Relaxed crystal structures

SrCuV2O7 (Pnma), relaxed in r2SCAN+U:
{"group": "Pnma", "cell": {"a": 14.464, "b": 5.466, "c": 7.415}, "sites": [["Sr", "4c", 0.1996, 0.25, 0.1173], ["Cu", "4c", 0.1365, 0.25, 0.6106], ["V", "4c", 0.3882, 0.25, 0.8568], ["V", "4c", 0.4114, 0.25, 0.3863], ["O", "4c", 0.0248, 0.25, 0.134], ["O", "4c", 0.3698, 0.25, 0.6173], ["O", "4c", 0.4936, 0.25, 0.9277], ["O", "8d", 0.1413, 0.0003, 0.7961], ["O", "8d", 0.1719, 0.499, 0.4343]]}
